Relaxed structures from a DFT study of these cases:
- tricarbonyl(cycloheptatriene)molybdenum adsorbed on methylated amorphous SiO2 (a model of SiOCH), with 2.8 Si-CH3 and 1.4 OH per nm²
- the reaction O-H* + Mo(cht)(CO)3 → O-Mo(CO)3(cht·H)* (Mo(cht)(CO)3 = tricarbonyl(cycloheptatriene)molybdenum) on methylated amorphous SiO2 (a model of SiOCH), with 2.8 Si-CH3 and 1.4 OH per nm²
- the reaction Mo(cht)(CO)3 → Mo(cht)(CO)2* + CO (Mo(cht)(CO)3 = tricarbonyl(cycloheptatriene)molybdenum) on methylated amorphous SiO2 (a model of SiOCH), with 2.8 Si-CH3 and 1.4 OH per nm²

They can include metastable forms and reference structures, such as a clean host or a free molecule. Learned potentials proposed many of the starting structures, and made any amorphous part.

A slab (C4H20O56Si29), relaxed in r2SCAN+rVV10 with the first 34 atoms held:
109
Lattice="12.0481 0 0 -0.1842 12.0409 0 0 0 32.5" pbc="T T F"
H 6.495 8.504 6
H 1.397 2.37 6.221
H 5.891 4.253 6.189
H 11.44 11.547 6.236
O 0.269 11.59 6.618
O 0.771 2.226 6.933
O 8.161 3.645 7.092
H 10.634 4.226 7.212
Si 6.606 3.958 7.436
Si 6.571 8.685 7.449
Si 0.771 0.764 7.654
O 7.192 10.182 7.744
H 2.94 4.14 7.884
Si 9.444 3.98 8.027
O 5.941 2.668 8.148
O 7.549 7.546 8.092
O 5.076 8.57 8.086
O 2.237 0.405 8.21
O 6.488 5.182 8.481
O 9.145 0.083 8.704
O 11.695 0.874 8.784
O 9.067 5.368 8.81
O 3.884 10.753 8.875
O 9.703 2.679 8.951
Si 7.654 6.183 8.968
Si 7.948 10.878 9
Si 3.326 0.06 9.346
Si 10.2 1.178 9.301
Si 4.285 9.267 9.312
O 8.806 9.659 9.647
O 2.968 8.441 9.835
O 6.863 11.426 10.101
O 5.329 9.28 10.562
O 2.308 11.819 10.685
Si 3.015 4.298 9.331
O 3.013 5.893 9.468
O 4.473 1.163 9.661
Si 5.366 2.514 9.669
O 4.383 3.745 9.99
O 1.801 3.599 10.15
O 7.306 6.462 10.516
Si 2.85 7.023 10.579
O 6.536 2.623 10.809
O 10.323 1.087 10.904
Si 9.203 9.481 11.212
O 1.407 6.793 11.287
O 11.725 3.261 11.54
O 10.681 10.027 11.479
O 4.135 7.032 11.582
Si 1.298 3.315 11.666
O 9.019 7.967 11.719
Si 7.092 11.466 11.714
Si 10.465 2.335 11.925
O 9.037 3.156 11.869
Si 4.968 8.401 11.919
Si 7.577 2.411 12.036
Si 7.674 7.09 11.951
Si 2.006 0.293 12.134
O 7.932 0.845 12.07
O 8.177 10.351 12.096
O 1.964 1.928 12.213
O 0.315 11.831 12.334
O 6.408 7.963 12.517
O 1.682 4.575 12.643
O 5.861 11.262 12.74
Si 1.155 6.124 12.75
Si 11.433 10.605 12.786
O 3.975 9.247 12.868
O 8.004 5.961 13.034
O 11.692 6.13 13.35
O 0.267 9.353 13.295
O 2.739 11.615 13.259
O 10.755 1.822 13.417
O 7.069 2.763 13.537
O 1.926 7.171 13.741
H 9.204 3.883 13.755
O 10.393 11.242 13.875
Si 3.353 10.279 13.959
Si 1.132 8.479 14.352
Si 5.965 11.241 14.406
Si 10.319 0.693 14.493
O 9.157 4.275 14.637
Si 8.495 5.773 14.577
H 7.087 9.117 14.66
H 8.282 10.402 14.752
O 6.232 0.722 14.923
O 8.785 1.042 14.858
Si 7.371 1.871 14.908
Si 11.299 6.481 14.93
O 2.264 9.497 14.881
O 4.532 10.711 14.948
O 9.708 6.803 14.959
C 7.273 10.122 15.042
H 6.22 5.479 15.431
O 0.06 7.846 15.386
H 11.446 4.157 15.682
C 7.092 6.065 15.723
H 6.814 7.12 15.684
O 11.259 0.759 15.808
C 11.835 5.11 16.037
H 0.878 5.061 16.064
H 7.213 10.092 16.133
H 11.177 1.521 16.382
C 7.197 2.78 16.492
H 6.278 3.365 16.515
H 8.038 3.432 16.707
H 7.343 5.828 16.758
H 11.485 5.275 17.058
H 7.123 2.027 17.279

A slab (C13H28MoO58Si29), relaxed in r2SCAN+rVV10 with the first 34 atoms held:
129
Lattice="12.0481 0 0 -0.1842 12.0409 0 0 0 32.5" pbc="T T F"
H 6.495 8.504 6
H 1.397 2.37 6.221
H 5.891 4.253 6.189
H 11.44 11.547 6.236
O 0.269 11.59 6.618
O 0.771 2.226 6.933
O 8.161 3.645 7.092
H 10.634 4.226 7.212
Si 6.606 3.958 7.436
Si 6.571 8.685 7.449
Si 0.771 0.764 7.654
O 7.192 10.182 7.744
H 2.94 4.14 7.884
Si 9.444 3.98 8.027
O 5.941 2.668 8.148
O 7.549 7.546 8.092
O 5.076 8.57 8.086
O 2.237 0.405 8.21
O 6.488 5.182 8.481
O 9.145 0.083 8.704
O 11.695 0.874 8.784
O 9.067 5.368 8.81
O 3.884 10.753 8.875
O 9.703 2.679 8.951
Si 7.654 6.183 8.968
Si 7.948 10.878 9
Si 3.326 0.06 9.346
Si 10.2 1.178 9.301
Si 4.285 9.267 9.312
O 8.806 9.659 9.647
O 2.968 8.441 9.835
O 6.863 11.426 10.101
O 5.329 9.28 10.562
O 2.308 11.819 10.685
Si 3.022 4.3 9.329
O 3.013 5.893 9.469
O 4.47 1.166 9.661
Si 5.368 2.513 9.671
O 4.39 3.749 9.989
O 1.811 3.592 10.145
O 7.311 6.458 10.519
Si 2.85 7.024 10.581
O 6.532 2.616 10.816
O 10.332 1.095 10.902
Si 9.199 9.479 11.213
O 1.407 6.788 11.289
O 11.725 3.288 11.519
O 10.677 10.027 11.487
O 4.134 7.034 11.585
Si 1.298 3.319 11.657
O 9.021 7.965 11.716
Si 7.091 11.466 11.717
Si 10.464 2.362 11.899
O 9.032 3.165 11.852
Si 4.97 8.402 11.92
Si 7.577 2.407 12.042
Si 7.677 7.088 11.955
Si 2.002 0.29 12.132
O 7.946 0.844 12.062
O 8.176 10.35 12.096
O 1.943 1.925 12.214
O 0.315 11.818 12.346
O 6.41 7.963 12.513
O 1.693 4.57 12.64
O 5.864 11.27 12.746
Si 1.166 6.119 12.755
Si 11.432 10.593 12.795
O 3.979 9.252 12.869
O 8.009 5.972 13.048
O 0.254 9.338 13.311
O 2.736 11.622 13.262
O 10.774 1.84 13.387
O 11.713 6.116 13.372
O 7.093 2.756 13.546
H 9.17 3.898 13.727
O 1.945 7.172 13.735
O 10.398 11.242 13.893
Si 3.362 10.286 13.958
Si 10.317 0.712 14.445
Si 1.145 8.468 14.354
Si 5.976 11.242 14.42
O 9.185 4.285 14.613
Si 8.512 5.779 14.59
H 7.078 9.106 14.635
H 8.28 10.383 14.773
O 6.251 0.724 14.924
O 8.808 1.037 14.852
Si 7.387 1.873 14.934
O 2.263 9.506 14.876
Si 11.316 6.465 14.954
O 9.731 6.806 14.968
C 7.266 10.1 15.042
O 4.529 10.729 14.951
O 0.092 7.828 15.404
H 6.24 5.504 15.457
O 11.363 0.918 15.708
H 11.817 1.767 15.713
H 6.865 7.132 15.737
H 11.343 4.166 15.775
C 7.123 6.071 15.751
H 0.866 4.968 16.041
C 11.829 5.095 16.072
H 7.193 10.063 16.131
C 7.217 2.797 16.499
H 6.307 3.398 16.498
H 1.523 11.621 16.494
H 8.068 3.432 16.728
H 7.384 5.807 16.776
H 11.547 5.302 17.106
H 0.258 9.727 17.083
H 7.124 2.048 17.288
C 1.114 11.645 17.502
C 9.228 0.008 17.849
H 2.134 1.515 17.755
C 0.272 10.531 17.808
O 7.895 11.833 17.805
Mo 11.112 0.39 17.932
C 1.527 0.751 18.228
C 10.434 2.188 18.321
O 10.018 3.222 18.647
H 10.817 9.491 18.867
C 11.428 10.387 18.893
C 1.257 0.884 19.707
C 11.105 11.325 19.908
C 11.858 0.564 20.031
H 1.459 1.912 20.009
H 1.939 0.242 20.282
H 10.233 11.086 20.507
H 11.384 1.213 20.759

A slab (C14H28MoO59Si29), relaxed in r2SCAN+rVV10 with the first 34 atoms held:
131
Lattice="12.0481 0 0 -0.1842 12.0409 0 0 0 32.5" pbc="T T F"
H 6.495 8.504 6
H 1.397 2.37 6.221
H 5.891 4.253 6.189
H 11.44 11.547 6.236
O 0.269 11.591 6.618
O 0.771 2.226 6.933
O 8.161 3.645 7.092
H 10.633 4.226 7.212
Si 6.606 3.958 7.436
Si 6.571 8.685 7.449
Si 0.771 0.764 7.654
O 7.192 10.182 7.744
H 2.94 4.14 7.884
Si 9.444 3.98 8.027
O 5.941 2.668 8.148
O 7.549 7.546 8.092
O 5.076 8.57 8.086
O 2.237 0.405 8.21
O 6.488 5.182 8.481
O 9.145 0.083 8.704
O 11.695 0.874 8.784
O 9.067 5.368 8.81
O 3.884 10.753 8.875
O 9.703 2.679 8.951
Si 7.654 6.183 8.968
Si 7.948 10.878 9.001
Si 3.326 0.06 9.347
Si 10.2 1.178 9.301
Si 4.285 9.267 9.312
O 8.806 9.659 9.647
O 2.968 8.441 9.835
O 6.863 11.426 10.101
O 5.329 9.28 10.562
O 2.308 11.819 10.685
Si 3.01 4.297 9.332
O 3.006 5.892 9.466
O 4.473 1.164 9.663
Si 5.364 2.516 9.668
O 4.38 3.745 9.989
O 1.799 3.597 10.156
O 7.308 6.466 10.517
Si 2.85 7.023 10.58
O 6.538 2.633 10.802
O 10.323 1.086 10.905
Si 9.209 9.482 11.21
O 1.411 6.793 11.293
O 10.691 10.027 11.466
O 11.729 3.249 11.559
O 4.141 7.027 11.576
Si 1.301 3.315 11.675
O 9.021 7.971 11.721
Si 7.099 11.467 11.712
Si 10.465 2.325 11.938
O 9.04 3.153 11.881
Si 4.969 8.398 11.915
Si 7.573 2.416 12.033
Si 7.675 7.094 11.954
Si 2.014 0.295 12.136
O 7.928 0.851 12.059
O 8.19 10.359 12.094
O 1.977 1.93 12.221
O 0.324 11.835 12.344
O 6.41 7.971 12.517
O 1.684 4.577 12.649
O 5.873 11.259 12.744
Si 1.158 6.125 12.758
Si 11.439 10.602 12.776
O 3.964 9.246 12.852
O 8 5.964 13.036
O 11.694 6.142 13.35
O 0.284 9.356 13.278
O 2.754 11.624 13.265
O 10.751 1.801 13.428
O 7.044 2.759 13.528
H 9.22 3.898 13.729
O 1.931 7.174 13.746
O 10.393 11.226 13.865
Si 3.358 10.273 13.952
Si 1.134 8.48 14.347
Si 5.976 11.235 14.406
Si 10.285 0.67 14.491
O 9.165 4.273 14.619
Si 8.497 5.769 14.578
H 7.069 9.116 14.748
H 8.295 10.374 14.711
O 8.738 1.007 14.809
O 6.196 0.724 14.931
Si 7.349 1.868 14.895
Si 11.3 6.489 14.934
O 2.263 9.505 14.88
O 4.551 10.675 14.939
O 9.706 6.806 14.955
C 7.294 10.138 15.058
O 0.05 7.869 15.379
H 6.237 5.42 15.467
H 11.496 4.168 15.689
C 7.096 6.038 15.732
H 6.782 7.083 15.676
H 1.483 0.461 15.802
O 11.162 0.72 15.842
H 3.759 1.175 15.777
C 11.856 5.134 16.039
H 0.9 5.113 16.074
H 7.278 10.172 16.151
H 11.037 1.437 16.476
C 7.229 2.769 16.489
H 6.27 3.277 16.601
H 8.031 3.486 16.632
C 2.098 0.205 16.655
C 3.401 0.649 16.655
H 7.364 5.833 16.769
O 3.432 4.493 16.915
H 11.499 5.281 17.06
H 7.306 2.02 17.281
H 0.342 10.997 17.34
C 3.06 3.536 17.448
H 5.33 0.936 17.524
H 1.938 10.266 17.504
C 1.378 11.204 17.603
C 4.327 0.594 17.748
O 11.492 2.56 18.038
C 0.586 2.389 18.184
Mo 2.471 1.915 18.399
C 1.439 11.725 19.017
C 4.059 0.304 19.092
H 0.54 11.659 19.618
C 2.61 12.018 19.687
H 4.882 0.455 19.782
C 2.58 3.027 20.024
H 2.749 0.082 20.765
O 2.658 3.715 20.948
